Relaxed crystal structures

HgCd2Te3 (Cc), relaxed in HSE06+D3:
{"group": "Cc", "cell": {"a": 7.891, "b": 13.672, "c": 7.895, "beta": 109.45}, "sites": [["Hg", "4a", 0, 0.0833, 0], ["Cd", "4a", -0.0005, 0.4169, 0.0002], ["Cd", "4a", 0.0007, 0.2499, 0.5005], ["Te", "4a", 0.3754, 0.2497, 0.6259], ["Te", "4a", 0.3749, 0.4166, 0.125], ["Te", "4a", 0.3755, 0.0835, 0.1256]]}
